Relaxed crystal structures

Li2CaGeSe4 (I-42m), relaxed in r2SCAN:
{"group": "I-42m", "cell": {"a": 6.869, "c": 7.821}, "sites": [["Li", "4d", 0, 0.5, 0.25], ["Ca", "2a", 0, 0, 0], ["Ge", "2b", 0, 0, 0.5], ["Se", "8i", 0.1992, 0.1992, 0.3287]]}

LiAlGeSe4 (I-4), relaxed in r2SCAN:
{"group": "I-4", "cell": {"a": 5.815, "c": 10.309}, "sites": [["Li", "2a", 0, 0, 0], ["Al", "2c", 0, 0.5, 0.25], ["Ge", "2b", 0, 0, 0.5], ["Se", "8g", 0.2309, 0.237, 0.6346]]}

CuAlGeSe4 (I-4), relaxed in B3LYP:
{"group": "I-4", "cell": {"a": 5.687, "c": 10.878}, "sites": [["Cu", "2a", 0, 0, 0], ["Al", "2c", 0, 0.5, 0.25], ["Ge", "2b", 0, 0, 0.5], ["Se", "8g", 0.2384, 0.2472, 0.6306]]}

CuInGeSe4 (I-4), relaxed in r2SCAN:
{"group": "I-4", "cell": {"a": 5.556, "c": 11.316}, "sites": [["Cu", "2a", 0, 0, 0], ["In", "2c", 0, 0.5, 0.25], ["Ge", "2b", 0, 0, 0.5], ["Se", "8g", 0.2191, 0.2734, 0.6232]]}
